Relaxed structures from a DFT study of an adlayer of CHC on Co/Si-terminated CoSi(100)

They can include metastable forms and reference structures, such as a clean host or a free molecule. Learned potentials proposed many of the starting structures, and made any amorphous part.

A slab (C2Co48HSi48), relaxed in rev-vdW-DF2 with the first 48 atoms held:
99
Lattice="12.4992 0 0 -3.1248 9.3744 0 0 0 25" pbc="T T F"
Co 0 2.219 6
Co 6.25 2.219 6
Co 3.125 5.344 6
Co 9.374 5.344 6
Co 0 8.469 6
Co 6.25 8.469 6
Si 0.983 0 6.055
Si 7.232 0 6.055
Si 4.107 3.125 6.055
Si 10.357 3.125 6.055
Si 0.983 6.25 6.055
Si 7.232 6.25 6.055
Si 4.687 0.58 6.874
Si 10.937 0.58 6.874
Co 2.468 1.562 6.929
Co 8.718 1.562 6.929
Si 1.562 3.704 6.874
Si 7.812 3.704 6.874
Co -0.657 4.687 6.929
Co 5.593 4.687 6.929
Si -1.562 6.829 6.874
Si 4.687 6.829 6.874
Co 2.468 7.812 6.929
Co 8.718 7.812 6.929
Co 4.687 2.468 8.21
Co 10.937 2.468 8.21
Co 1.562 5.593 8.21
Co 7.812 5.593 8.21
Co -1.562 8.718 8.21
Co 4.687 8.718 8.21
Si 0.58 1.562 8.264
Si 6.829 1.562 8.264
Si 3.704 4.687 8.264
Si 9.954 4.687 8.264
Si 0.58 7.812 8.264
Si 6.829 7.812 8.264
Co 5.344 0 9.139
Co 11.594 0 9.139
Si 3.125 0.983 9.084
Si 9.374 0.983 9.084
Co 2.219 3.125 9.139
Co 8.469 3.125 9.139
Si 0 4.107 9.084
Si 6.25 4.107 9.084
Co -0.906 6.25 9.139
Co 5.344 6.25 9.139
Si 3.125 7.232 9.084
Si 9.374 7.232 9.084
Co 0.014 2.217 10.431
Co 6.259 2.212 10.429
Co 9.374 5.336 10.423
Co 3.126 5.35 10.434
Co 0.005 8.47 10.419
Co 6.271 8.456 10.409
Si 4.122 9.344 10.444
Si 0.984 0.005 10.497
Si 4.11 3.14 10.515
Si 10.361 3.131 10.49
Si 7.228 6.245 10.491
Si 0.977 6.254 10.508
Si 4.684 0.58 11.296
Si 10.952 0.572 11.297
Co 2.501 1.546 11.314
Co 8.773 1.541 11.262
Si 1.565 3.704 11.308
Si 7.793 3.706 11.325
Co -0.652 4.658 11.314
Si -1.564 6.812 11.3
Si 4.667 6.816 11.305
Co 2.456 7.817 11.338
Co 8.732 7.781 11.308
Co 5.593 4.676 11.351
Si 6.941 1.439 12.597
Co 10.963 2.489 12.623
Co 1.605 5.622 12.633
Co 7.86 5.626 12.623
Co -1.524 8.727 12.608
Co 4.733 8.729 12.57
Co 4.77 2.446 12.693
Si 6.86 7.824 12.819
Si 0.598 1.563 12.851
Si 9.951 4.637 12.861
Si 3.735 4.718 12.903
Si 0.616 7.804 12.887
Co 2.215 3.081 13.414
Co -0.926 6.19 13.396
Co 8.465 9.326 13.396
Co 5.33 0.051 13.476
Si 3.133 0.928 13.47
Si 9.467 0.925 13.472
Co 8.387 3.023 13.456
Si 0.093 4.073 13.47
Co 5.264 6.342 13.462
Si 9.467 7.188 13.475
Si 3.162 7.287 13.537
Si 6.309 4.42 13.673
C 6.385 2.614 14.066
C 5.446 1.662 14.566
H 4.841 1.9 15.452

A slab (C2Co48HSi48), relaxed in rev-vdW-DF2 with the first 48 atoms held:
99
Lattice="12.4992 0 0 -3.1248 9.3744 0 0 0 25" pbc="T T F"
Co 0 2.219 6
Co 6.25 2.219 6
Co 3.125 5.344 6
Co 9.374 5.344 6
Co 0 8.469 6
Co 6.25 8.469 6
Si 0.983 0 6.055
Si 7.232 0 6.055
Si 4.107 3.125 6.055
Si 10.357 3.125 6.055
Si 0.983 6.25 6.055
Si 7.232 6.25 6.055
Si 4.687 0.58 6.874
Si 10.937 0.58 6.874
Co 2.468 1.562 6.929
Co 8.718 1.562 6.929
Si 1.562 3.704 6.874
Si 7.812 3.704 6.874
Co -0.657 4.687 6.929
Co 5.593 4.687 6.929
Si -1.562 6.829 6.874
Si 4.687 6.829 6.874
Co 2.468 7.812 6.929
Co 8.718 7.812 6.929
Co 4.687 2.468 8.21
Co 10.937 2.468 8.21
Co 1.562 5.593 8.21
Co 7.812 5.593 8.21
Co -1.562 8.718 8.21
Co 4.687 8.718 8.21
Si 0.58 1.562 8.264
Si 6.829 1.562 8.264
Si 3.704 4.687 8.264
Si 9.954 4.687 8.264
Si 0.58 7.812 8.264
Si 6.829 7.812 8.264
Co 5.344 0 9.139
Co 11.594 0 9.139
Si 3.125 0.983 9.084
Si 9.374 0.983 9.084
Co 2.219 3.125 9.139
Co 8.469 3.125 9.139
Si 0 4.107 9.084
Si 6.25 4.107 9.084
Co -0.906 6.25 9.139
Co 5.344 6.25 9.139
Si 3.125 7.232 9.084
Si 9.374 7.232 9.084
Co 0.017 2.224 10.425
Co 6.254 2.223 10.415
Co 3.128 5.343 10.425
Co 9.386 5.331 10.427
Co 0.016 8.469 10.419
Co 6.261 8.465 10.424
Si 0.987 0.01 10.489
Si 7.234 0.011 10.497
Si 4.106 3.132 10.491
Si 10.363 3.117 10.518
Si 0.977 6.242 10.509
Si 7.233 6.252 10.476
Si 4.705 0.573 11.296
Si 10.939 0.557 11.298
Co 2.508 1.539 11.297
Co 8.737 1.552 11.321
Si 1.56 3.694 11.313
Si 7.808 3.691 11.303
Co 5.6 4.671 11.308
Si -1.55 6.846 11.274
Si 4.688 6.826 11.302
Co 2.483 7.786 11.31
Co 8.739 7.788 11.289
Co -0.652 4.646 11.378
Co 11.076 2.401 12.648
Co 4.751 2.498 12.602
Co 1.615 5.619 12.632
Co 7.819 5.618 12.583
Co 4.73 8.746 12.611
Co -1.504 8.764 12.603
Si 0.676 1.524 12.836
Si 3.741 4.683 12.841
Si 9.944 4.81 12.806
Si 6.865 7.785 12.836
Si 6.883 1.587 12.852
Si 0.634 7.829 12.872
Co 2.252 3.073 13.388
Co 5.337 6.207 13.413
Co -0.918 6.283 13.35
Co 2.241 9.347 13.39
Co 8.457 9.306 13.402
Si 9.444 0.911 13.488
Si 3.249 0.955 13.464
Co 8.481 3.14 13.475
Si 6.324 4.084 13.487
Si 3.219 7.208 13.473
Si 9.464 7.229 13.463
Si 0.137 4.13 13.597
C 10.056 3.199 14.308
C 11.391 3.128 14.631
H -0.747 2.464 15.426

A slab (C2Co48HSi48), relaxed in rev-vdW-DF2 with the first 48 atoms held:
99
Lattice="12.4992 0 0 -3.1248 9.3744 0 0 0 25" pbc="T T F"
Co 0 2.219 6
Co 6.25 2.219 6
Co 3.125 5.344 6
Co 9.374 5.344 6
Co 0 8.469 6
Co 6.25 8.469 6
Si 0.983 0 6.055
Si 7.232 0 6.055
Si 4.107 3.125 6.055
Si 10.357 3.125 6.055
Si 0.983 6.25 6.055
Si 7.232 6.25 6.055
Si 4.687 0.58 6.874
Si 10.937 0.58 6.874
Co 2.468 1.562 6.929
Co 8.718 1.562 6.929
Si 1.562 3.704 6.874
Si 7.812 3.704 6.874
Co -0.657 4.687 6.929
Co 5.593 4.687 6.929
Si -1.562 6.829 6.874
Si 4.687 6.829 6.874
Co 2.468 7.812 6.929
Co 8.718 7.812 6.929
Co 4.687 2.468 8.21
Co 10.937 2.468 8.21
Co 1.562 5.593 8.21
Co 7.812 5.593 8.21
Co -1.562 8.718 8.21
Co 4.687 8.718 8.21
Si 0.58 1.562 8.264
Si 6.829 1.562 8.264
Si 3.704 4.687 8.264
Si 9.954 4.687 8.264
Si 0.58 7.812 8.264
Si 6.829 7.812 8.264
Co 5.344 0 9.139
Co 11.594 0 9.139
Si 3.125 0.983 9.084
Si 9.374 0.983 9.084
Co 2.219 3.125 9.139
Co 8.469 3.125 9.139
Si 0 4.107 9.084
Si 6.25 4.107 9.084
Co -0.906 6.25 9.139
Co 5.344 6.25 9.139
Si 3.125 7.232 9.084
Si 9.374 7.232 9.084
Co 0.009 2.211 10.423
Co 6.258 2.217 10.428
Co 3.137 5.338 10.426
Co 9.393 5.361 10.431
Co 0.018 8.463 10.415
Co 6.266 8.464 10.424
Si 7.234 0.001 10.495
Si 4.107 3.123 10.495
Si 10.357 3.125 10.482
Si 0.986 6.249 10.494
Si 7.242 6.253 10.494
Si -2.147 9.362 10.496
Si 4.693 0.568 11.302
Si 10.942 0.573 11.326
Co 2.479 1.524 11.308
Co 8.723 1.551 11.301
Si 1.571 3.688 11.3
Si 7.814 3.704 11.302
Co -0.64 4.653 11.304
Co 5.61 4.665 11.309
Si -1.539 6.821 11.296
Si 4.689 6.82 11.298
Co 2.494 7.785 11.31
Co 8.733 7.807 11.388
Co 4.723 2.486 12.616
Co 10.969 2.498 12.599
Co 1.613 5.606 12.605
Co 7.866 5.609 12.615
Co -1.524 8.719 12.603
Co 4.757 8.757 12.624
Si 0.576 1.533 12.795
Si 6.854 1.56 12.849
Si 3.731 4.661 12.85
Si 0.612 7.8 12.845
Si 6.847 7.781 12.757
Si 9.99 4.673 12.857
Co 2.195 3.048 13.407
Co 8.447 3.096 13.423
Co -0.874 6.187 13.385
Co 5.33 6.206 13.401
Co 2.219 9.321 13.404
Si 3.215 0.921 13.463
Si 9.427 1.01 13.468
Si 0.095 4.057 13.459
Si 6.335 4.083 13.47
Si 3.229 7.199 13.47
Co 11.534 0.006 13.588
Si 9.512 7.104 13.576
C 8.839 8.026 15.01
C 8.316 9.078 15.52
H 11.078 0.189 16.418

A slab (C2Co48HSi48), relaxed in rev-vdW-DF2 with the first 48 atoms held:
99
Lattice="12.4992 0 0 -3.1248 9.3744 0 0 0 25" pbc="T T F"
Co 0 2.219 6
Co 6.25 2.219 6
Co 3.125 5.344 6
Co 9.374 5.344 6
Co 0 8.469 6
Co 6.25 8.469 6
Si 0.983 0 6.055
Si 7.232 0 6.055
Si 4.107 3.125 6.055
Si 10.357 3.125 6.055
Si 0.983 6.25 6.055
Si 7.232 6.25 6.055
Si 4.687 0.58 6.874
Si 10.937 0.58 6.874
Co 2.468 1.562 6.929
Co 8.718 1.562 6.929
Si 1.562 3.704 6.874
Si 7.812 3.704 6.874
Co -0.657 4.687 6.929
Co 5.593 4.687 6.929
Si -1.562 6.829 6.874
Si 4.687 6.829 6.874
Co 2.468 7.812 6.929
Co 8.718 7.812 6.929
Co 4.687 2.468 8.21
Co 10.937 2.468 8.21
Co 1.562 5.593 8.21
Co 7.812 5.593 8.21
Co -1.562 8.718 8.21
Co 4.687 8.718 8.21
Si 0.58 1.562 8.264
Si 6.829 1.562 8.264
Si 3.704 4.687 8.264
Si 9.954 4.687 8.264
Si 0.58 7.812 8.264
Si 6.829 7.812 8.264
Co 5.344 0 9.139
Co 11.594 0 9.139
Si 3.125 0.983 9.084
Si 9.374 0.983 9.084
Co 2.219 3.125 9.139
Co 8.469 3.125 9.139
Si 0 4.107 9.084
Si 6.25 4.107 9.084
Co -0.906 6.25 9.139
Co 5.344 6.25 9.139
Si 3.125 7.232 9.084
Si 9.374 7.232 9.084
Co 0.012 2.226 10.431
Co 6.26 2.214 10.423
Co 3.139 5.338 10.422
Co 9.386 5.336 10.423
Co -0.004 8.465 10.44
Co 6.263 8.461 10.429
Si 0.981 0.001 10.509
Si 4.107 3.127 10.491
Si 10.361 3.126 10.491
Si 7.229 6.243 10.488
Si 0.984 6.251 10.487
Si 4.109 9.373 10.489
Si 4.693 0.574 11.302
Si 10.946 0.569 11.307
Co 2.485 1.53 11.323
Co 8.737 1.53 11.311
Si 1.574 3.701 11.302
Si 7.818 3.678 11.3
Co -0.655 4.691 11.344
Co 5.614 4.665 11.313
Si -1.554 6.842 11.29
Si 4.689 6.818 11.303
Co 2.493 7.788 11.297
Co 8.741 7.791 11.309
Co 4.732 2.497 12.604
Co 10.975 2.479 12.615
Co 1.602 5.614 12.601
Co 7.824 5.576 12.618
Co 4.726 8.745 12.611
Co -1.523 8.748 12.714
Si 6.854 1.548 12.837
Si 0.602 1.609 12.796
Si 9.99 4.616 12.827
Si 3.732 4.681 12.843
Si 0.653 7.795 12.811
Si 6.83 7.824 12.82
Co 2.212 3.085 13.413
Co 8.452 3.061 13.416
Co 5.331 6.205 13.411
Si 9.274 7.062 13.383
Co 2.208 9.328 13.409
Co 8.508 9.333 13.443
Si 9.469 0.941 13.483
Si 3.244 0.975 13.498
Si 0.096 4.08 13.506
Si 6.321 4.051 13.48
Co -0.904 6.226 13.454
Si 3.213 7.2 13.48
C -1.621 7.448 14.547
C -2.546 8.452 14.629
H -2.82 9.062 15.509

A slab (C4Co48H2Si48), relaxed in rev-vdW-DF2 with the first 48 atoms held:
102
Lattice="12.4992 0 0 -3.1248 9.3744 0 0 0 25" pbc="T T F"
Co 0 2.219 6
Co 6.25 2.219 6
Co 3.125 5.344 6
Co 9.374 5.344 6
Co 0 8.469 6
Co 6.25 8.469 6
Si 0.983 0 6.055
Si 7.232 0 6.055
Si 4.107 3.125 6.055
Si 10.357 3.125 6.055
Si 0.983 6.25 6.055
Si 7.232 6.25 6.055
Si 4.687 0.58 6.874
Si 10.937 0.58 6.874
Co 2.468 1.562 6.929
Co 8.718 1.562 6.929
Si 1.562 3.704 6.874
Si 7.812 3.704 6.874
Co -0.657 4.687 6.929
Co 5.593 4.687 6.929
Si -1.562 6.829 6.874
Si 4.687 6.829 6.874
Co 2.468 7.812 6.929
Co 8.718 7.812 6.929
Co 4.687 2.468 8.21
Co 10.937 2.468 8.21
Co 1.562 5.593 8.21
Co 7.812 5.593 8.21
Co -1.562 8.718 8.21
Co 4.687 8.718 8.21
Si 0.58 1.562 8.264
Si 6.829 1.562 8.264
Si 3.704 4.687 8.264
Si 9.954 4.687 8.264
Si 0.58 7.812 8.264
Si 6.829 7.812 8.264
Co 5.344 0 9.139
Co 11.594 0 9.139
Si 3.125 0.983 9.084
Si 9.374 0.983 9.084
Co 2.219 3.125 9.139
Co 8.469 3.125 9.139
Si 0 4.107 9.084
Si 6.25 4.107 9.084
Co -0.906 6.25 9.139
Co 5.344 6.25 9.139
Si 3.125 7.232 9.084
Si 9.374 7.232 9.084
Co 0.028 2.208 10.416
Co 6.246 2.214 10.426
Si 10.377 3.098 10.436
Co 9.37 5.326 10.432
Co 3.129 5.354 10.439
Co -0.007 8.466 10.418
Co 6.258 8.46 10.42
Si 0.98 -0.001 10.495
Si 4.11 3.153 10.512
Si 0.981 6.266 10.499
Si 7.227 6.255 10.52
Si 4.112 9.352 10.458
Si 4.676 0.577 11.294
Si 10.934 0.558 11.291
Co 2.494 1.549 11.31
Co 8.746 1.548 11.287
Si 1.57 3.71 11.3
Si 7.792 3.696 11.307
Co -0.619 4.666 11.263
Si -1.59 6.822 11.323
Si 4.661 6.835 11.305
Co 2.44 7.823 11.344
Co 5.616 4.689 11.364
Co 8.714 7.783 11.351
Si 6.926 1.479 12.64
Co 10.978 2.468 12.568
Si 10.05 4.54 12.612
Co 1.567 5.627 12.639
Co -1.526 8.735 12.622
Co 4.716 8.755 12.594
Co 4.726 2.448 12.675
Co 7.876 5.543 12.721
Si 0.606 1.59 12.836
Si 3.697 4.75 12.889
Si 0.577 7.771 12.889
Si 6.855 7.869 12.884
Co 11.532 0.08 13.447
Co 2.208 3.094 13.409
Co 5.289 0.053 13.477
Si 3.115 0.93 13.467
Si 9.439 0.973 13.509
Co 8.499 3.098 13.458
Si 0.085 4.054 13.472
Co -1.014 6.14 13.462
Co 5.237 6.374 13.455
Si 3.137 7.308 13.541
Si 6.167 4.416 13.668
Si 9.425 7.531 13.684
C 6.292 2.627 14.069
C 9.492 5.731 14.073
C 8.605 4.709 14.538
C 5.361 1.666 14.575
H 4.743 1.913 15.451
H 8.047 4.829 15.484

A slab (C4Co48H2Si48), relaxed in rev-vdW-DF2 with the first 48 atoms held:
102
Lattice="12.4992 0 0 -3.1248 9.3744 0 0 0 25" pbc="T T F"
Co 0 2.219 6
Co 6.25 2.219 6
Co 3.125 5.344 6
Co 9.374 5.344 6
Co 0 8.469 6
Co 6.25 8.469 6
Si 0.983 0 6.055
Si 7.232 0 6.055
Si 4.107 3.125 6.055
Si 10.357 3.125 6.055
Si 0.983 6.25 6.055
Si 7.232 6.25 6.055
Si 4.687 0.58 6.874
Si 10.937 0.58 6.874
Co 2.468 1.562 6.929
Co 8.718 1.562 6.929
Si 1.562 3.704 6.874
Si 7.812 3.704 6.874
Co -0.657 4.687 6.929
Co 5.593 4.687 6.929
Si -1.562 6.829 6.874
Si 4.687 6.829 6.874
Co 2.468 7.812 6.929
Co 8.718 7.812 6.929
Co 4.687 2.468 8.21
Co 10.937 2.468 8.21
Co 1.562 5.593 8.21
Co 7.812 5.593 8.21
Co -1.562 8.718 8.21
Co 4.687 8.718 8.21
Si 0.58 1.562 8.264
Si 6.829 1.562 8.264
Si 3.704 4.687 8.264
Si 9.954 4.687 8.264
Si 0.58 7.812 8.264
Si 6.829 7.812 8.264
Co 5.344 0 9.139
Co 11.594 0 9.139
Si 3.125 0.983 9.084
Si 9.374 0.983 9.084
Co 2.219 3.125 9.139
Co 8.469 3.125 9.139
Si 0 4.107 9.084
Si 6.25 4.107 9.084
Co -0.906 6.25 9.139
Co 5.344 6.25 9.139
Si 3.125 7.232 9.084
Si 9.374 7.232 9.084
Co 0.005 2.22 10.423
Co 6.264 2.199 10.417
Co 3.122 5.347 10.439
Co 9.379 5.337 10.425
Co -0.006 8.477 10.427
Co 6.261 8.451 10.406
Si 4.115 9.339 10.449
Si 0.978 0.013 10.507
Si 4.126 3.107 10.463
Si 10.36 3.135 10.492
Si 0.979 6.27 10.527
Si 7.234 6.252 10.483
Si 4.657 0.58 11.302
Si 10.941 0.565 11.294
Co 8.768 1.534 11.264
Co 2.474 1.582 11.346
Si 1.556 3.712 11.302
Si 7.804 3.703 11.318
Co -0.638 4.669 11.318
Co 5.632 4.668 11.292
Si -1.572 6.822 11.306
Si 4.655 6.826 11.307
Co 8.718 7.782 11.311
Co 2.437 7.825 11.401
Si 6.937 1.449 12.595
Co 10.951 2.48 12.621
Si 3.807 4.596 12.639
Co 7.859 5.633 12.624
Co -1.539 8.74 12.625
Co 4.734 8.729 12.586
Co 4.783 2.451 12.666
Co 1.623 5.566 12.716
Si 0.593 1.574 12.873
Si 9.944 4.651 12.866
Si 0.592 7.841 12.913
Si 6.828 7.795 12.858
Co -0.939 6.2 13.412
Co 8.446 9.324 13.39
Co 5.24 0.154 13.515
Si 9.457 0.916 13.481
Si 3.067 1.006 13.534
Co 8.381 3.032 13.456
Co 2.203 3.188 13.489
Si -0.006 4.056 13.473
Co 5.184 6.266 13.477
Si 9.455 7.2 13.479
Si 6.349 4.425 13.676
Si 3.18 7.635 13.776
C 6.397 2.628 14.075
C 3.202 5.813 14.088
C 5.406 1.746 14.587
C 2.321 4.807 14.58
H 4.797 2.04 15.452
H 1.715 5 15.477

A slab (C4Co48H2Si48), relaxed in rev-vdW-DF2 with the first 48 atoms held:
102
Lattice="12.4992 0 0 -3.1248 9.3744 0 0 0 25" pbc="T T F"
Co 0 2.219 6
Co 6.25 2.219 6
Co 3.125 5.344 6
Co 9.374 5.344 6
Co 0 8.469 6
Co 6.25 8.469 6
Si 0.983 0 6.055
Si 7.232 0 6.055
Si 4.107 3.125 6.055
Si 10.357 3.125 6.055
Si 0.983 6.25 6.055
Si 7.232 6.25 6.055
Si 4.687 0.58 6.874
Si 10.937 0.58 6.874
Co 2.468 1.562 6.929
Co 8.718 1.562 6.929
Si 1.562 3.704 6.874
Si 7.812 3.704 6.874
Co -0.657 4.687 6.929
Co 5.593 4.687 6.929
Si -1.562 6.829 6.874
Si 4.687 6.829 6.874
Co 2.468 7.812 6.929
Co 8.718 7.812 6.929
Co 4.687 2.468 8.21
Co 10.937 2.468 8.21
Co 1.562 5.593 8.21
Co 7.812 5.593 8.21
Co -1.562 8.718 8.21
Co 4.687 8.718 8.21
Si 0.58 1.562 8.264
Si 6.829 1.562 8.264
Si 3.704 4.687 8.264
Si 9.954 4.687 8.264
Si 0.58 7.812 8.264
Si 6.829 7.812 8.264
Co 5.344 0 9.139
Co 11.594 0 9.139
Si 3.125 0.983 9.084
Si 9.374 0.983 9.084
Co 2.219 3.125 9.139
Co 8.469 3.125 9.139
Si 0 4.107 9.084
Si 6.25 4.107 9.084
Co -0.906 6.25 9.139
Co 5.344 6.25 9.139
Si 3.125 7.232 9.084
Si 9.374 7.232 9.084
Co 0.01 2.209 10.427
Co 6.254 2.213 10.43
Co 3.127 5.349 10.434
Co 9.381 5.355 10.425
Co 0.01 8.465 10.409
Co 6.273 8.453 10.408
Si 4.123 9.346 10.445
Si 4.108 3.139 10.516
Si 10.359 3.131 10.48
Si 7.237 6.248 10.492
Si 0.979 6.255 10.508
Si -2.147 9.366 10.5
Si 4.682 0.576 11.294
Si 10.951 0.573 11.32
Co 2.493 1.533 11.309
Co 8.76 1.552 11.252
Si 1.564 3.696 11.303
Si 7.79 3.712 11.322
Co -0.653 4.648 11.305
Si -1.55 6.81 11.296
Si 4.664 6.816 11.302
Co 2.465 7.817 11.339
Co 5.592 4.678 11.355
Co 8.732 7.801 11.383
Si 6.928 1.453 12.6
Co 10.948 2.495 12.615
Co 1.605 5.61 12.624
Co 7.869 5.616 12.621
Co -1.534 8.704 12.604
Co 4.753 8.747 12.583
Co 4.748 2.436 12.694
Si 6.85 7.808 12.737
Si 0.564 1.548 12.797
Si 9.956 4.641 12.882
Si 3.729 4.707 12.905
Si 0.617 7.805 12.895
Co 2.191 3.055 13.414
Co -0.892 6.177 13.379
Co 5.33 0.048 13.474
Si 3.119 0.901 13.458
Si 9.422 0.984 13.463
Co 8.371 3.043 13.467
Si 0.087 4.059 13.459
Co 5.258 6.347 13.455
Si 3.167 7.286 13.535
Co 11.534 0.003 13.581
Si 9.502 7.088 13.587
Si 6.319 4.439 13.692
C 6.356 2.628 14.065
C 5.431 1.663 14.562
C 8.848 8.038 15.012
H 4.825 1.885 15.452
C 8.328 9.098 15.513
H 11.1 0.213 16.412

A slab (C4Co48H2Si48), relaxed in rev-vdW-DF2 with the first 48 atoms held:
102
Lattice="12.4992 0 0 -3.1248 9.3744 0 0 0 25" pbc="T T F"
Co 0 2.219 6
Co 6.25 2.219 6
Co 3.125 5.344 6
Co 9.374 5.344 6
Co 0 8.469 6
Co 6.25 8.469 6
Si 0.983 0 6.055
Si 7.232 0 6.055
Si 4.107 3.125 6.055
Si 10.357 3.125 6.055
Si 0.983 6.25 6.055
Si 7.232 6.25 6.055
Si 4.687 0.58 6.874
Si 10.937 0.58 6.874
Co 2.468 1.562 6.929
Co 8.718 1.562 6.929
Si 1.562 3.704 6.874
Si 7.812 3.704 6.874
Co -0.657 4.687 6.929
Co 5.593 4.687 6.929
Si -1.562 6.829 6.874
Si 4.687 6.829 6.874
Co 2.468 7.812 6.929
Co 8.718 7.812 6.929
Co 4.687 2.468 8.21
Co 10.937 2.468 8.21
Co 1.562 5.593 8.21
Co 7.812 5.593 8.21
Co -1.562 8.718 8.21
Co 4.687 8.718 8.21
Si 0.58 1.562 8.264
Si 6.829 1.562 8.264
Si 3.704 4.687 8.264
Si 9.954 4.687 8.264
Si 0.58 7.812 8.264
Si 6.829 7.812 8.264
Co 5.344 0 9.139
Co 11.594 0 9.139
Si 3.125 0.983 9.084
Si 9.374 0.983 9.084
Co 2.219 3.125 9.139
Co 8.469 3.125 9.139
Si 0 4.107 9.084
Si 6.25 4.107 9.084
Co -0.906 6.25 9.139
Co 5.344 6.25 9.139
Si 3.125 7.232 9.084
Si 9.374 7.232 9.084
Co 0.012 2.21 10.405
Co 6.262 2.21 10.405
Si 4.123 3.099 10.446
Si 10.373 3.099 10.446
Co 3.136 5.336 10.432
Co 9.385 5.336 10.432
Co -0.01 8.468 10.431
Co 6.24 8.468 10.432
Si 0.973 0.001 10.504
Si 7.222 0.001 10.504
Si 0.988 6.271 10.508
Si 7.237 6.271 10.508
Si 4.657 0.56 11.301
Si 10.907 0.56 11.301
Co 2.454 1.562 11.333
Co 8.704 1.562 11.333
Si 1.568 3.704 11.291
Si 7.818 3.703 11.291
Co -0.584 4.676 11.273
Co 5.666 4.676 11.273
Si -1.584 6.838 11.332
Si 4.666 6.838 11.332
Co 2.456 7.797 11.355
Co 8.706 7.797 11.355
Co 4.722 2.474 12.572
Co 10.972 2.474 12.572
Si 3.801 4.574 12.588
Si 10.051 4.575 12.588
Co -1.522 8.759 12.642
Co 4.728 8.759 12.641
Co 1.619 5.566 12.707
Co 7.868 5.566 12.707
Si 0.613 1.582 12.858
Si 6.863 1.582 12.859
Si 0.577 7.804 12.908
Si 6.826 7.804 12.908
Co 5.248 0.079 13.447
Co 11.498 0.079 13.447
Si 3.156 1.025 13.537
Si 9.405 1.024 13.536
Co 2.206 3.17 13.472
Co 8.456 3.17 13.472
Si 0.007 4.033 13.474
Si 6.256 4.033 13.474
Co -0.996 6.161 13.476
Co 5.254 6.16 13.476
Si 3.173 7.537 13.667
Si 9.423 7.537 13.666
C 3.246 5.732 14.069
C 9.495 5.732 14.068
C 2.313 4.777 14.568
C 8.563 4.777 14.568
H 1.709 5.003 15.459
H 7.96 5.003 15.459

A slab (C6Co48H3Si48), relaxed in rev-vdW-DF2 with the first 48 atoms held:
105
Lattice="12.4992 0 0 -3.1248 9.3744 0 0 0 25" pbc="T T F"
Co 0 2.219 6
Co 6.25 2.219 6
Co 3.125 5.344 6
Co 9.374 5.344 6
Co 0 8.469 6
Co 6.25 8.469 6
Si 0.983 0 6.055
Si 7.232 0 6.055
Si 4.107 3.125 6.055
Si 10.357 3.125 6.055
Si 0.983 6.25 6.055
Si 7.232 6.25 6.055
Si 4.687 0.58 6.874
Si 10.937 0.58 6.874
Co 2.468 1.562 6.929
Co 8.718 1.562 6.929
Si 1.562 3.704 6.874
Si 7.812 3.704 6.874
Co -0.657 4.687 6.929
Co 5.593 4.687 6.929
Si -1.562 6.829 6.874
Si 4.687 6.829 6.874
Co 2.468 7.812 6.929
Co 8.718 7.812 6.929
Co 4.687 2.468 8.21
Co 10.937 2.468 8.21
Co 1.562 5.593 8.21
Co 7.812 5.593 8.21
Co -1.562 8.718 8.21
Co 4.687 8.718 8.21
Si 0.58 1.562 8.264
Si 6.829 1.562 8.264
Si 3.704 4.687 8.264
Si 9.954 4.687 8.264
Si 0.58 7.812 8.264
Si 6.829 7.812 8.264
Co 5.344 0 9.139
Co 11.594 0 9.139
Si 3.125 0.983 9.084
Si 9.374 0.983 9.084
Co 2.219 3.125 9.139
Co 8.469 3.125 9.139
Si 0 4.107 9.084
Si 6.25 4.107 9.084
Co -0.906 6.25 9.139
Co 5.344 6.25 9.139
Si 3.125 7.232 9.084
Si 9.374 7.232 9.084
Co 0.015 2.213 10.425
Co 6.231 2.207 10.428
Si 10.367 3.109 10.447
Co 3.14 5.338 10.425
Co 9.356 5.332 10.428
Si 0.993 6.234 10.447
Co -0.018 8.457 10.428
Co 6.265 8.463 10.425
Si 4.118 9.359 10.446
Si 0.978 0.015 10.518
Si 4.103 3.14 10.518
Si 7.227 6.265 10.518
Si 4.659 0.569 11.303
Si 10.925 0.58 11.292
Co 8.726 1.557 11.292
Si 1.551 3.705 11.292
Si 7.783 3.694 11.303
Co -0.648 4.682 11.293
Si -1.591 6.819 11.303
Si 4.676 6.829 11.292
Co 2.477 7.806 11.292
Co 2.485 1.552 11.365
Co 5.609 4.677 11.365
Co 8.734 7.802 11.365
Si 6.901 1.456 12.647
Co 10.949 2.501 12.589
Si 10.025 4.581 12.647
Co 1.575 5.626 12.589
Si 0.651 7.706 12.647
Co 4.699 8.751 12.589
Co 4.708 2.42 12.705
Co 7.833 5.545 12.704
Co -1.541 8.669 12.705
Si 0.577 1.645 12.873
Si 3.702 4.77 12.873
Si 6.827 7.895 12.873
Co 11.501 0.117 13.446
Co 2.127 3.242 13.446
Co 5.251 6.366 13.446
Si 9.416 0.996 13.513
Co 8.452 3.1 13.467
Si 0.042 4.121 13.513
Co -0.921 6.225 13.467
Si 3.167 7.245 13.513
Co 2.203 9.35 13.467
Si 3.025 1.28 13.675
Si 6.15 4.404 13.676
Si 9.274 7.529 13.675
C 6.289 2.623 14.073
C 9.412 5.747 14.073
C 0.039 8.872 14.073
C 5.414 1.591 14.544
C 8.537 4.716 14.544
C -0.835 7.84 14.545
H 4.843 1.715 15.482
H 7.965 4.84 15.482
H -1.407 7.964 15.482
